Relaxed surfaces of SiGe2Ga8Al7As14 (Fmm2)

Miller indices refer to the conventional cell with roughly a = 16.0 Å, b = 16.1 Å, c = 11.3 Å. A slab's termination, or an adsorbate's site, needn't be the most stable one. Unless it was free, the lattice is the bulk crystal's, which may come from another functional.

A (100) slab (7 Al, 14 As, 8 Ga, 2 Ge and 1 Si atoms), relaxed in RPBE with the first 16 atoms held:
32
Lattice="10.0229 0 0 -3.3482 9.4471 0 0 0 20.1251" pbc="T T F"
Al 6.676 5.955 9.026
Al 3.383 8.281 9.026
As 5.874 8.313 9.04
As 5.883 1.184 9.054
Ga 3.37 1.258 9.079
Ga 0.06 3.597 9.079
Ge 2.553 3.613 9.092
As -0.85 5.941 9.054
Al 0.03 0.042 11.091
Al 6.67 2.381 11.091
As 9.169 2.392 11.091
Si 3.361 4.757 11.091
As 5.813 4.771 11.091
Al 0.016 7.082 11.091
As 2.555 7.073 11.091
As -0.808 9.441 11.091
As 2.685 0.245 6.823
As -0.666 2.612 6.823
As 6.025 4.959 6.815
As 2.662 7.336 6.815
Ga 0.308 0.436 7.459
Ga 6.987 2.775 7.49
Ga 3.646 5.16 7.496
Ga 0.281 7.513 7.49
Al 6.934 6.368 12.603
Al 3.686 8.663 12.603
Ga 3.72 1.494 12.664
Ga 0.165 4.005 12.664
Ge 2.611 3.696 13.155
As 6.061 1.346 13.321
As -0.756 6.163 13.321
As 6.008 8.504 13.317

A (100) slab (7 Al, 14 As, 8 Ga, 2 Ge and 1 Si atoms), relaxed in RPBE with the first 16 atoms held:
32
Lattice="10.0229 0 0 -3.3482 9.4471 0 0 0 20.1251" pbc="T T F"
As 6.061 1.346 5.554
As -0.756 6.163 5.554
As 6.008 8.504 5.558
Ge 2.611 3.696 5.72
Ga 3.72 1.494 6.211
Ga 0.165 4.005 6.211
Al 6.934 6.368 6.272
Al 3.686 8.663 6.272
Al 0.03 0.042 7.784
Al 6.67 2.381 7.784
As 9.169 2.392 7.784
Si 3.361 4.757 7.784
As 5.813 4.771 7.784
Al 0.016 7.082 7.784
As 2.555 7.073 7.784
As -0.808 9.441 7.784
As 5.877 1.189 9.827
Ge 2.541 3.597 9.785
As -0.842 5.936 9.827
As 5.867 8.304 9.826
Ga 3.346 1.239 9.898
Ga 0.05 3.568 9.898
Al 6.675 5.93 9.938
Al 3.36 8.272 9.938
Ga 0.28 0.397 11.444
Ga 6.97 2.754 11.417
Ga 3.629 5.136 11.394
Ga 0.268 7.49 11.417
As 2.654 0.208 12.119
As -0.691 2.571 12.119
As 6.003 4.932 12.123
As 2.644 7.306 12.123

A (100) slab with N added as an adsorbate (7 Al, 14 As, 8 Ga, 2 Ge, 1 N and 1 Si atoms), relaxed in RPBE with the first 16 atoms held:
33
Lattice="10.0229 0 0 -3.3482 9.4471 0 0 0 20.1251" pbc="T T F"
As 2.685 0.245 5.573
As -0.666 2.612 5.573
As 6.025 4.959 5.565
As 2.662 7.336 5.565
Ga 0.308 0.436 6.209
Ga 6.987 2.775 6.24
Ga 3.646 5.16 6.246
Ga 0.281 7.513 6.24
As 5.883 1.184 7.804
Ga 3.37 1.258 7.829
Ga 0.06 3.597 7.829
Ge 2.553 3.613 7.842
As -0.85 5.941 7.804
Al 6.676 5.955 7.776
Al 3.383 8.281 7.776
As 5.874 8.313 7.79
As 9.175 2.385 9.846
As 2.527 7.07 9.841
Al 6.66 2.308 9.929
Si 3.193 4.72 9.897
As 5.721 4.695 9.894
Al -0.035 7.046 9.928
Al -3.334 9.445 9.945
As -0.795 9.425 9.862
N 2.301 4.089 11.247
Ga 0.198 4.014 11.412
Al 6.936 6.244 11.376
Al 3.742 8.562 11.371
Ga 3.823 1.107 11.69
As -0.749 6.132 12.146
As 6.043 8.39 12.133
As 6.187 1.245 12.169
Ge 2.095 2.764 12.545

A (100) slab with N added as an adsorbate (7 Al, 14 As, 8 Ga, 2 Ge, 1 N and 1 Si atoms), relaxed in RPBE with the first 16 atoms held:
33
Lattice="10.0229 0 0 -3.3482 9.4471 0 0 0 20.1251" pbc="T T F"
As 2.685 0.245 5.573
As -0.666 2.612 5.573
As 6.025 4.959 5.565
As 2.662 7.336 5.565
Ga 0.308 0.436 6.209
Ga 6.987 2.775 6.24
Ga 3.646 5.16 6.246
Ga 0.281 7.513 6.24
As 5.883 1.184 7.804
Ga 3.37 1.258 7.829
Ga 0.06 3.597 7.829
Ge 2.553 3.613 7.842
As -0.85 5.941 7.804
Al 6.676 5.955 7.776
Al 3.383 8.281 7.776
As 5.874 8.313 7.79
Si 3.457 4.893 9.752
Al 6.607 2.317 9.946
As 9.118 2.348 9.852
As 5.858 4.796 9.872
Al -0.023 7.003 9.945
As 2.564 7.124 9.871
As -0.833 9.38 9.852
Al 6.64 9.398 9.966
N 5.826 8.248 11.178
Ga 3.849 1.304 11.411
Ge 2.459 3.482 11.41
Ga -0.059 4.066 11.408
Al 6.578 6.498 11.578
Al 3.925 8.37 11.577
As 6.165 1.192 12.132
As -0.935 6.213 12.132
As 5.528 7.826 13.322

A (100) slab (7 Al, 14 As, 8 Ga, 2 Ge and 1 Si atoms), relaxed in RPBE with the first 16 atoms held:
32
Lattice="10.0229 0 0 -3.3482 9.4471 0 0 0 20.1251" pbc="T T F"
As 2.685 0.245 5.573
As -0.666 2.612 5.573
As 6.025 4.959 5.565
As 2.662 7.336 5.565
Ga 0.308 0.436 6.209
Ga 6.987 2.775 6.24
Ga 3.646 5.16 6.246
Ga 0.281 7.513 6.24
As 5.883 1.184 7.804
Ga 3.37 1.258 7.829
Ga 0.06 3.597 7.829
Ge 2.553 3.613 7.842
As -0.85 5.941 7.804
Al 6.676 5.955 7.776
Al 3.383 8.281 7.776
As 5.874 8.313 7.79
As 9.132 2.356 9.841
As 5.818 4.736 9.84
As 2.52 7.066 9.84
As -0.83 9.394 9.841
Al 6.629 2.3 9.942
Si 3.372 4.773 9.867
Al -0.046 7.017 9.942
Al 6.666 9.435 9.942
Ga 3.673 1.453 11.422
Ga 0.143 3.947 11.422
Al 6.901 6.312 11.392
Al 3.644 8.613 11.393
Ge 2.598 3.677 11.901
As 6.004 1.281 12.147
As -0.798 6.087 12.146
As 5.962 8.437 12.139
